Relaxed structures from a DFT study of these cases:
- Sn on In's site with added H near the interface of amorphous Al2O3 on amorphous In3GaZn2O8
- Sn on In's site near the interface of amorphous Al2O3 on amorphous In3GaZn2O8

They can include metastable forms and reference structures, such as a clean host or a free molecule. Learned potentials proposed many of the starting structures, and made any amorphous part.

A periodic cell (Al52Ga10HIn29O158SnZn20, charge +2), relaxed in r2SCAN:
271
Lattice="11 0 0 0 11 0 0 0 26.1985" pbc="T T T"
O 0.335 10.064 0.217
O 7.541 9.475 0.258
In 8.243 3.521 0.406
In 2.555 3.745 0.643
O 5.541 7.153 0.621
Zn 6.935 0.24 0.809
Zn 3.607 0.333 0.781
O 9.225 5.186 1.016
Ga 5.731 5.268 1.052
In 3.471 7.447 1.113
In 9.401 9.114 1.078
O 5.983 3.201 1.16
O 1.324 7.731 1.176
O 3.853 5.212 1.429
In 0.089 6.034 1.42
Zn 0.051 2.441 1.621
O 9.188 2.235 1.711
O 3.28 9.666 1.741
O 3.301 2.038 1.916
Zn 1.345 9.715 1.956
O 1.044 3.986 2.283
O 5.842 0.112 2.435
O 9.444 7.498 2.412
O 0.863 0.799 2.546
O 8.854 10.526 2.572
Zn 8.45 5.741 2.71
In 5.333 2.127 2.789
O 6.519 5.628 2.77
O 3.958 7.252 3.182
Zn 4.113 5.174 3.42
Ga 10.332 0.117 3.483
Ga 2.332 1.544 3.458
Zn 8.873 2.745 3.523
O 0.569 6.517 3.634
O 0.24 9.453 3.63
In 4.294 9.459 3.562
O 7.169 1.981 3.928
O 9.435 4.519 4.016
Ga 10.196 7.747 4.111
In 7.267 10.701 4.115
O 4.687 3.508 4.229
O 6.153 8.927 4.227
O 3.504 0.35 4.277
In 0.639 4.44 4.324
Zn 2.318 7.119 4.277
O 10.058 1.517 4.603
In 6.393 6.889 4.567
O 2.652 5.293 4.848
O 1.766 2.575 4.882
O 8.533 7.131 5.013
O 2.962 8.705 5.224
Zn 1.199 9.498 5.342
In 6.314 2.866 5.618
O 8.816 10.18 5.578
O 6.832 4.984 5.684
O 6.303 0.504 5.929
O 10.845 8.12 5.902
Zn 4.267 0.5 6.029
In 8.938 5.018 6.046
In 3.161 3.848 6.154
O 0.076 4.822 6.329
O 5.212 6.963 6.337
In 9.157 1.06 6.449
Zn 1.178 1.569 6.493
O 4.524 2.351 6.642
O 8.134 2.95 6.76
In 8.87 8.42 6.804
O 1.297 10.641 6.845
Zn 0.373 6.564 7.028
In 3.866 8.252 7.115
Zn 5.857 5.445 7.315
O 10.646 1.813 7.586
O 4.318 10.297 7.63
O 2.109 2.841 7.712
O 9.336 6.458 7.659
O 1.773 7.757 7.846
In 6.423 10.803 7.912
O 7.162 8.816 7.952
O 4.19 4.685 8.095
Ga 0.93 9.485 8.189
O 8.327 0.558 8.366
In 3.965 2.533 8.707
O 10.174 9.192 8.801
In 7.767 2.747 8.852
O 6.846 4.8 8.94
O 5.915 1.647 8.953
In 0.381 2.998 9.07
Zn 8.679 5.578 9.249
O 4.346 8.048 9.284
O 9.458 3.829 9.688
Zn 2.224 7.446 9.743
In 6.577 8.132 9.783
O 1.803 9.657 9.821
In 3.936 10.139 9.824
O 3.225 1.09 10.037
In 4.9 5.129 10.044
In 9.3 0.063 10.109
Ga 10.162 8.057 10.329
O 10.832 1.37 10.447
O 1.84 3.67 10.387
O 8.506 7.204 10.411
O 6.028 10.079 10.46
O 0.513 6.883 10.612
Zn 1.458 0.421 10.675
O 4.646 3.213 10.76
O 7.954 1.65 10.861
Zn 5.971 1.668 10.959
O 3.164 6.208 10.955
O 6.017 6.552 11.111
O 9.874 9.522 11.514
Ga 2.993 2.7 11.577
In 9.254 2.91 11.829
In 1.404 5.244 11.796
In 4.364 7.523 11.976
O 3.651 9.526 11.984
Zn 7.843 6.384 12.117
O 2.106 1.224 12.367
O 10.851 3.961 12.426
O 7.949 4.538 12.559
Zn 5.594 10.287 12.565
O 5.35 1.161 12.717
O 2.883 4.054 12.85
O 5.968 8.436 13.034
O 9.997 1.376 13.315
Ga 9.94 9.046 13.297
O 8.573 7.722 13.477
Ga 0.81 1.462 13.614
In 2.419 9.617 13.623
O 0.642 8.408 13.722
O 0.888 5.702 13.963
O 3.629 7.582 14.003
Al 10.965 4.235 14.143
H 4.509 8.017 14.095
Ga 5.895 2.049 14.204
O 5.67 3.896 14.233
Al 7.525 4.223 14.246
Zn 3.818 4.422 14.398
O 7.699 2.425 14.466
O 1.256 10.983 14.635
O 0.933 2.9 14.743
Sn 7.124 8.533 14.655
O 6.472 10.411 14.726
O 9.397 9.924 14.841
Al 0.692 7.101 14.929
O 9.427 4.517 14.962
In 9.137 1.099 15.235
O 7.272 5.745 15.31
O 3.02 9.366 15.671
O 10.151 7.266 15.829
O 5.263 1.547 15.925
O 4.037 5.807 15.931
Al 8.964 5.931 15.942
O 5.636 7.715 15.918
Al 3.562 7.637 15.989
O 1.885 6.882 16.175
Al 6.181 0.067 16.339
O 3.028 3.539 16.264
Al 9.766 8.979 16.333
Al 1.817 10.534 16.311
Al 5.769 5.842 16.379
Al 1.215 2.648 16.507
O 8.03 8.492 16.574
O 10.389 2.072 16.698
Al 2.348 5.186 16.705
O 7.863 0.386 16.832
O 2.069 1.163 16.89
Al 4.547 2.856 16.954
O 0.642 4.331 17.015
O 0.28 9.717 16.957
O 5.752 4.175 17.19
Al 9.773 3.568 17.439
O 5.477 9.837 17.395
O 8.865 5.142 17.506
Al 6.51 8.276 17.532
O 8.038 2.871 17.857
O 6.594 6.433 17.948
O 3.823 7.779 17.871
Al 7.256 4.436 18.126
O 2.581 10.26 18.19
Al 7.918 1.222 18.391
Al 4.082 9.434 18.395
O 4.21 2.047 18.457
O 2.532 5.328 18.451
Al 2.535 1.157 18.731
Al 0.822 9.639 18.704
O 1.423 2.604 18.811
Al 2.694 6.974 18.995
Al 1.107 4.394 19.128
O 6.453 0.601 19.167
O 10.193 3.511 19.21
O 1.318 8.019 19.175
O 6.822 8.562 19.26
O 10.134 9.114 19.282
O 9.332 0.898 19.399
O 0.022 5.776 19.445
O 0.801 0.235 19.566
Al 10.886 1.869 19.568
Al 7.195 6.816 19.709
O 7.486 4.778 19.864
Al 10.647 7.458 19.929
Al 5.069 1.567 19.982
Al 9.423 5.062 19.987
O 8.909 6.832 20.037
O 4.516 9.378 20.157
Al 6.363 10.01 20.328
Al 9.461 10.366 20.296
O 3.349 0.896 20.398
O 3.418 6.801 20.576
O 1.822 4.34 20.917
O 5.909 6.414 20.878
O 5.91 2.859 20.968
O 7.955 10.237 21.097
O 0.431 1.925 21.294
Al 6.105 4.659 21.341
Al 4.811 7.783 21.34
O 5.553 0.392 21.398
Al 0.939 0.212 21.5
Al 3.776 10.507 21.507
O 0.134 7.447 21.638
O 2.06 9.844 21.55
O 9.824 4.656 21.654
Al 2.925 5.52 21.678
O 10.402 10.415 21.758
O 6.153 8.812 21.976
Al 1.357 3.119 22.112
O 4.344 4.587 22.214
Al 6.494 1.7 22.318
Al 1.679 8.18 22.413
Al 0.093 5.778 22.557
O 3.602 8.306 22.602
O 8.156 2.299 22.699
Al 7.536 9.591 22.688
O 7.163 4.869 22.833
O 1.869 6.33 22.831
O 2.747 2.424 23.012
Al 8.795 4.099 22.99
O 3.962 10.932 23.311
O 1.001 0.434 23.446
O 0.628 4.072 23.351
Al 4.123 3.411 23.526
O 8.954 8.905 23.497
Al 10.423 10.006 23.458
O 7.006 0.096 23.585
O 5.569 2.402 23.694
O 9.795 5.891 23.795
Al 2.633 0.876 23.903
O 0.721 8.819 23.878
O 4.974 6.447 24.056
Al 6.518 5.767 24.242
Al 4.108 7.911 24.23
Al 8.525 1.51 24.275
Al 9.211 7.38 24.445
Al 5.389 10.805 24.368
O 9.814 0.329 24.588
O 9.322 3.36 24.612
O 5.352 9.1 24.833
O 7.516 7.115 24.86
Al 0.046 3.863 24.979
O 3.984 3.392 25.306
Al 0.512 0.612 25.382
O 2.783 8.037 25.362
O 2.329 0.618 25.577
Al 5.667 2.596 25.598
O 6.557 4.6 25.575
Al 0.993 8.404 25.638
O 7.438 1.789 25.665
O 5.168 0.771 25.844
O 10.239 7.761 25.82
Al 6.514 8.213 25.844
O 0.451 2.343 25.867
O 0.999 4.965 25.98

A periodic cell (Al52Ga10HIn29O158SnZn20, charge +2), relaxed in r2SCAN:
271
Lattice="11 0 0 0 11 0 0 0 26.1985" pbc="T T T"
O 7.528 9.479 0.244
O 0.319 10.069 0.208
In 8.231 3.522 0.395
In 2.547 3.749 0.64
O 5.53 7.163 0.613
Zn 6.913 0.241 0.791
Zn 3.579 0.339 0.76
O 9.217 5.184 1.008
Ga 5.722 5.276 1.039
O 5.968 3.199 1.147
In 3.459 7.458 1.099
In 9.388 9.115 1.065
O 1.31 7.736 1.159
O 3.845 5.22 1.421
In 0.083 6.032 1.406
Zn 0.044 2.427 1.618
O 9.177 2.236 1.7
O 3.264 9.676 1.734
O 3.288 2.032 1.914
Zn 1.327 9.713 1.956
O 1.036 3.98 2.276
O 5.844 0.113 2.43
O 9.453 7.498 2.398
O 0.858 0.791 2.56
O 8.859 10.514 2.578
Zn 8.454 5.741 2.706
In 5.325 2.126 2.782
O 6.519 5.633 2.752
O 3.946 7.268 3.173
Zn 4.103 5.18 3.409
Ga 10.327 0.1 3.508
Ga 2.332 1.534 3.467
Zn 8.871 2.74 3.515
O 0.571 6.514 3.625
In 4.284 9.464 3.556
O 0.253 9.447 3.653
O 7.16 1.979 3.926
O 9.44 4.513 4.011
Ga 10.207 7.749 4.101
In 7.268 10.708 4.12
O 4.688 3.517 4.22
O 6.143 8.943 4.239
O 3.534 0.362 4.287
In 0.639 4.439 4.323
Zn 2.312 7.124 4.281
In 6.387 6.893 4.54
O 10.046 1.518 4.604
O 2.647 5.29 4.834
O 1.766 2.564 4.896
O 8.532 7.134 4.986
O 2.938 8.712 5.237
Zn 1.177 9.499 5.401
In 6.323 2.882 5.611
O 8.848 10.182 5.559
O 6.845 4.994 5.669
O 10.836 8.107 5.914
Zn 4.335 0.484 6.032
O 6.371 0.512 5.985
In 8.949 5.025 6.039
In 3.171 3.842 6.136
O 0.086 4.842 6.333
O 5.185 6.942 6.281
In 9.151 1.065 6.455
Zn 1.181 1.565 6.522
O 4.539 2.348 6.627
O 8.14 2.976 6.754
In 8.85 8.412 6.768
O 1.21 10.636 6.917
Zn 0.376 6.575 7.067
In 3.869 8.239 7.106
Zn 5.88 5.476 7.303
O 10.625 1.925 7.553
O 4.343 10.284 7.622
O 2.132 2.844 7.731
O 9.333 6.474 7.65
O 1.753 7.76 7.923
O 7.19 8.789 7.957
In 6.45 10.795 7.991
O 4.195 4.692 8.052
Ga 0.907 9.469 8.275
O 8.358 0.586 8.383
In 4.009 2.538 8.69
In 7.786 2.803 8.83
O 6.847 4.881 8.949
O 5.958 1.715 8.97
In 0.407 3.059 9.045
O 10.18 9.222 8.974
O 4.403 7.968 9.202
Zn 8.67 5.677 9.258
O 9.478 3.918 9.699
Zn 2.235 7.499 9.849
In 6.576 8.095 9.791
In 3.957 10.081 9.814
O 1.83 9.657 9.891
O 3.29 1.062 9.976
In 4.771 5.261 9.99
In 9.342 0.079 10.124
O 6.083 10.095 10.303
O 10.874 1.415 10.425
O 1.793 3.799 10.42
O 8.517 7.239 10.533
Zn 1.533 0.505 10.633
Ga 10.17 8.142 10.562
O 4.61 3.31 10.742
O 0.497 6.914 10.719
O 7.985 1.702 10.86
Zn 5.975 1.796 10.961
O 3.188 6.311 11.061
O 5.998 6.518 11.156
Ga 2.989 2.842 11.58
In 9.266 3.025 11.71
O 9.885 9.645 11.681
In 1.394 5.32 11.88
O 3.821 9.466 11.958
Zn 7.746 6.299 12.117
O 2.182 1.334 12.325
In 4.511 7.435 12.312
Zn 5.696 10.277 12.386
O 10.962 3.574 12.598
O 8.026 4.495 12.641
O 5.429 1.12 12.663
O 2.843 4.121 12.921
O 6.323 8.516 12.881
O 10.14 0.93 13.417
Ga 10.495 10.041 13.45
Ga 0.9 1.603 13.563
H 9.306 7.62 13.619
In 2.565 9.458 13.6
O 0.594 8.511 13.725
O 8.459 7.205 13.833
O 0.603 5.751 13.855
O 3.382 7.491 13.97
Ga 5.95 1.885 14.221
O 5.695 3.737 14.185
Al 10.934 4.191 14.246
Al 7.514 4.109 14.303
O 7.769 2.313 14.441
Zn 3.9 4.383 14.414
O 1.261 10.909 14.465
Sn 7.157 8.652 14.678
O 6.423 10.486 14.788
O 0.921 2.87 14.851
Al 0.685 7.147 14.872
O 9.268 9.809 14.861
O 9.419 4.402 15.121
In 9.146 1.072 15.371
O 7.216 5.544 15.404
O 3.069 9.376 15.664
Al 3.609 7.61 15.813
O 4.057 5.77 15.885
Al 8.909 5.949 15.922
O 10.182 7.23 15.866
O 5.671 7.694 15.863
O 5.278 1.552 15.969
O 1.893 6.843 16.09
Al 1.822 10.5 16.225
O 3.018 3.527 16.292
Al 6.16 0.077 16.431
Al 5.748 5.82 16.413
Al 9.756 8.903 16.364
Al 1.24 2.633 16.619
O 8.023 8.435 16.603
Al 2.349 5.19 16.677
O 2.077 1.107 16.82
O 10.394 2.046 16.78
O 7.86 0.354 16.897
O 0.275 9.718 16.882
Al 4.53 2.849 16.981
O 0.622 4.352 16.985
O 5.697 4.167 17.266
Al 9.772 3.635 17.358
O 5.468 9.801 17.409
O 8.857 5.203 17.542
Al 6.483 8.243 17.528
O 8.034 2.894 17.798
O 3.822 7.737 17.808
O 6.56 6.425 17.963
Al 7.248 4.453 18.117
O 2.57 10.233 18.172
Al 7.9 1.268 18.412
O 2.515 5.321 18.422
Al 4.054 9.381 18.359
O 4.166 2.003 18.456
Al 0.817 9.637 18.646
Al 2.515 1.102 18.703
O 1.416 2.594 18.689
Al 2.684 6.969 18.945
O 6.421 0.625 19.141
Al 1.082 4.4 19.092
O 1.301 8.016 19.123
O 10.201 3.53 19.157
O 10.117 9.125 19.216
O 6.807 8.553 19.255
O 9.309 0.919 19.405
O 0.02 5.788 19.437
O 0.789 0.243 19.493
Al 10.864 1.875 19.492
Al 7.183 6.816 19.713
O 7.476 4.772 19.861
Al 9.412 5.071 19.942
Al 10.635 7.468 19.898
Al 5.029 1.561 19.983
O 8.898 6.843 20.023
O 4.492 9.365 20.13
Al 6.337 10.002 20.304
Al 9.438 10.363 20.258
O 3.297 0.886 20.403
O 3.399 6.8 20.538
O 1.817 4.316 20.869
O 5.893 6.409 20.874
O 5.884 2.852 20.958
O 7.933 10.238 21.067
O 0.438 1.929 21.217
Al 6.089 4.653 21.328
Al 4.79 7.778 21.313
Al 0.938 0.216 21.44
O 5.525 0.383 21.373
O 2.035 9.827 21.511
Al 3.751 10.485 21.488
O 9.806 4.659 21.617
Al 2.905 5.511 21.632
O 0.11 7.465 21.61
O 10.397 10.417 21.706
O 6.131 8.813 21.955
Al 1.338 3.114 22.079
O 4.322 4.59 22.196
Al 6.475 1.691 22.309
Al 1.657 8.178 22.384
Al 0.064 5.783 22.518
O 3.582 8.299 22.58
O 8.137 2.304 22.682
Al 7.516 9.595 22.662
O 7.145 4.867 22.822
O 1.842 6.32 22.782
O 2.727 2.433 22.996
Al 8.784 4.109 22.965
O 0.6 4.064 23.319
O 3.937 10.926 23.289
O 0.982 0.441 23.397
Al 10.419 10.02 23.413
Al 4.103 3.419 23.513
O 8.944 8.92 23.464
O 6.975 0.099 23.555
O 5.546 2.404 23.681
O 9.77 5.901 23.758
Al 2.609 0.878 23.869
O 0.709 8.827 23.854
O 4.956 6.443 24.055
Al 6.505 5.771 24.229
Al 4.091 7.909 24.211
Al 8.523 1.532 24.259
Al 5.364 10.805 24.348
Al 9.198 7.394 24.414
O 9.804 0.335 24.557
O 9.31 3.365 24.593
O 7.502 7.127 24.835
O 5.333 9.101 24.816
Al 0.041 3.854 24.957
O 3.969 3.396 25.297
O 2.766 8.038 25.345
Al 0.492 0.609 25.365
O 2.308 0.612 25.544
O 7.425 1.792 25.645
Al 5.651 2.594 25.584
O 6.55 4.611 25.568
Al 0.976 8.411 25.618
O 5.15 0.769 25.829
O 10.224 7.768 25.794
Al 6.499 8.219 25.826
O 0.43 2.336 25.856
O 0.988 4.957 25.963

A periodic cell (Al52Ga10HIn29O158SnZn20), relaxed in r2SCAN:
271
Lattice="11 0 0 0 11 0 0 0 26.1985" pbc="T T T"
O 0.326 10.071 0.22
O 7.529 9.476 0.253
In 8.227 3.528 0.398
In 2.538 3.757 0.639
O 5.534 7.16 0.623
Zn 6.932 0.239 0.835
Zn 3.587 0.349 0.792
O 9.211 5.198 1.004
Ga 5.715 5.27 1.049
In 3.465 7.465 1.114
In 9.387 9.124 1.089
O 5.959 3.199 1.157
O 1.314 7.738 1.175
O 3.837 5.228 1.415
In 0.075 6.044 1.431
Zn 0.03 2.452 1.629
O 9.165 2.259 1.717
O 3.26 9.681 1.747
O 3.272 2.058 1.912
Zn 1.326 9.725 1.971
O 1.021 4.006 2.278
O 5.826 0.131 2.438
O 9.425 7.512 2.42
O 0.842 0.814 2.551
O 8.828 10.547 2.563
Zn 8.435 5.756 2.703
In 5.311 2.139 2.803
O 6.508 5.642 2.755
O 3.93 7.272 3.178
Zn 4.103 5.203 3.415
Ga 10.305 0.124 3.493
Ga 2.309 1.571 3.466
Zn 8.843 2.766 3.535
O 0.544 6.543 3.635
O 0.218 9.469 3.634
In 4.262 9.477 3.583
O 7.143 1.998 3.942
O 9.421 4.541 4.006
Ga 10.162 7.765 4.137
In 7.24 10.726 4.149
O 4.685 3.545 4.205
O 6.136 8.944 4.202
O 3.509 0.392 4.262
In 0.625 4.462 4.324
Zn 2.292 7.15 4.293
O 10.033 1.536 4.592
In 6.384 6.908 4.566
O 2.634 5.317 4.817
O 1.744 2.602 4.885
O 8.506 7.166 5.019
O 2.929 8.739 5.226
Zn 1.162 9.513 5.378
In 6.29 2.897 5.639
O 8.809 10.195 5.572
O 6.814 5.021 5.676
O 10.812 8.145 5.915
Zn 4.252 0.537 6.034
O 6.285 0.524 5.954
In 8.928 5.04 6.042
In 3.125 3.926 6.182
O 0.084 4.87 6.316
O 5.155 6.984 6.291
In 9.155 1.084 6.452
Zn 1.172 1.607 6.525
O 4.473 2.405 6.602
O 8.14 2.994 6.719
In 8.825 8.457 6.87
O 1.187 10.676 6.865
Zn 0.363 6.607 7.063
In 3.873 8.295 7.145
Zn 5.848 5.52 7.323
O 10.618 1.931 7.566
O 9.342 6.476 7.622
O 4.245 10.344 7.595
O 2.091 2.897 7.716
O 1.771 7.8 7.875
In 6.382 10.826 7.974
O 4.152 4.761 8.072
O 7.14 8.822 8.058
Ga 0.901 9.5 8.224
O 8.323 0.596 8.332
In 3.966 2.599 8.695
O 5.937 1.815 8.84
In 7.788 2.815 8.832
O 10.148 9.202 8.824
O 6.822 4.844 8.9
In 0.375 3.082 9.076
Zn 8.619 5.64 9.195
O 4.361 8.112 9.288
O 9.45 3.905 9.677
Zn 2.272 7.545 9.817
In 3.884 10.181 9.841
O 1.765 9.709 9.857
O 3.185 1.145 9.976
In 4.827 5.209 10.045
In 6.549 8.322 10.038
In 9.308 0.09 10.062
O 5.976 10.422 10.145
O 8.449 7.248 10.321
O 10.815 1.439 10.424
O 1.853 3.775 10.367
Ga 10.116 8.064 10.406
O 0.52 6.926 10.583
Zn 1.447 0.497 10.687
O 4.631 3.258 10.726
O 7.968 1.664 10.826
Zn 5.968 1.593 10.85
O 3.202 6.34 11.042
O 6.016 6.448 11.181
O 9.882 9.608 11.504
Ga 3.001 2.789 11.566
In 9.299 2.874 11.817
In 1.422 5.329 11.792
Zn 7.876 6.233 11.962
O 3.735 9.57 12.002
In 4.512 7.523 12.231
O 2.115 1.332 12.332
O 6.354 8.706 12.294
O 10.885 3.956 12.407
O 8.016 4.466 12.612
O 5.331 1.267 12.667
Zn 5.557 10.402 12.653
O 2.878 4.13 12.859
O 9.434 7.284 12.85
H 10.134 6.65 13.088
O 10.056 1.382 13.337
Ga 10.077 9.06 13.259
Ga 0.877 1.464 13.64
In 2.575 9.517 13.702
O 0.742 8.464 13.804
O 0.74 5.768 13.9
O 3.567 7.563 14.021
Al 10.961 4.221 14.129
Ga 5.87 2.083 14.186
O 5.696 3.918 14.224
Al 7.559 4.182 14.296
Zn 3.89 4.567 14.324
O 7.689 2.379 14.476
Sn 7.065 8.392 14.472
O 1.384 10.986 14.611
O 6.208 10.261 14.653
O 0.958 2.922 14.758
O 9.426 9.884 14.781
O 9.461 4.473 15.038
Al 0.75 7.12 14.957
In 9.151 1.069 15.22
O 7.295 5.599 15.443
O 10.154 7.243 15.789
O 3.059 9.352 15.777
O 5.226 1.531 15.891
O 4.062 5.733 15.926
Al 3.668 7.61 15.886
Al 8.977 5.911 16.014
O 5.62 7.648 16.016
O 1.931 6.821 16.179
Al 6.1 10.998 16.246
O 3.003 3.492 16.329
Al 9.736 8.948 16.304
Al 1.814 10.506 16.31
Al 5.776 5.815 16.443
Al 1.238 2.634 16.518
O 7.779 0.383 16.74
O 10.398 2.038 16.694
Al 2.397 5.155 16.727
O 8.102 8.517 16.745
O 2.04 1.125 16.921
O 0.267 9.692 16.949
Al 4.534 2.819 16.965
O 0.643 4.296 17.077
O 5.721 4.136 17.264
Al 9.784 3.542 17.429
O 5.479 9.833 17.419
Al 6.553 8.274 17.524
O 8.911 5.129 17.591
O 8.04 2.852 17.827
O 3.821 7.729 17.887
O 6.629 6.374 18
Al 7.26 4.42 18.142
O 2.566 10.235 18.245
Al 7.891 1.187 18.323
Al 4.068 9.384 18.365
O 4.202 1.98 18.46
O 2.54 5.294 18.478
Al 2.525 1.117 18.744
Al 0.806 9.605 18.7
O 1.422 2.565 18.852
Al 2.689 6.951 18.987
Al 1.095 4.362 19.11
O 6.463 0.59 19.188
O 10.181 3.47 19.219
O 1.301 7.982 19.175
O 6.783 8.531 19.288
O 10.137 9.085 19.318
O 9.308 0.859 19.351
O 0.021 5.742 19.476
O 0.766 0.199 19.584
Al 10.867 1.836 19.562
Al 7.189 6.804 19.719
O 7.482 4.718 19.899
Al 10.637 7.429 19.937
Al 5.058 1.534 19.983
Al 9.413 5.028 19.976
O 8.899 6.8 20.064
O 4.5 9.362 20.161
Al 6.35 9.995 20.312
Al 9.446 10.35 20.287
O 3.326 0.882 20.43
O 3.404 6.786 20.584
O 1.813 4.318 20.928
O 5.902 6.39 20.891
O 5.878 2.833 20.98
O 7.94 10.216 21.097
O 0.402 1.901 21.304
Al 6.105 4.636 21.33
Al 4.802 7.772 21.322
O 5.54 0.364 21.407
Al 0.919 0.189 21.488
Al 3.758 10.476 21.508
O 0.124 7.426 21.65
O 2.038 9.823 21.568
O 9.807 4.637 21.663
Al 2.915 5.501 21.676
O 10.372 10.415 21.767
O 6.139 8.788 21.999
Al 1.34 3.096 22.108
O 4.335 4.573 22.224
Al 6.47 1.68 22.312
Al 1.667 8.157 22.416
Al 0.085 5.756 22.556
O 3.593 8.292 22.6
O 8.134 2.271 22.697
Al 7.525 9.573 22.684
O 7.15 4.844 22.84
O 1.864 6.31 22.838
O 2.73 2.403 23.017
Al 8.771 4.053 22.974
O 3.945 10.912 23.32
O 0.619 4.05 23.353
O 0.978 0.413 23.462
Al 4.108 3.391 23.523
O 8.945 8.899 23.503
Al 10.416 10.003 23.462
O 7.001 0.083 23.596
O 5.552 2.377 23.7
O 9.818 5.89 23.819
Al 2.614 0.856 23.902
O 0.706 8.803 23.883
O 4.965 6.438 24.078
Al 6.51 5.759 24.238
Al 4.101 7.905 24.227
Al 8.486 1.475 24.276
Al 9.213 7.376 24.449
Al 5.376 10.798 24.372
O 9.793 0.32 24.599
O 9.297 3.354 24.605
O 5.342 9.094 24.835
O 7.512 7.108 24.856
Al 0.018 3.876 24.976
O 3.972 3.389 25.304
Al 0.493 0.62 25.386
O 2.775 8.046 25.362
O 2.312 0.633 25.582
Al 5.646 2.581 25.606
O 6.549 4.602 25.577
Al 0.981 8.408 25.644
O 7.42 1.782 25.673
O 5.149 0.762 25.848
O 10.224 7.772 25.832
Al 6.509 8.209 25.839
O 0.419 2.351 25.87
O 0.98 4.971 25.977
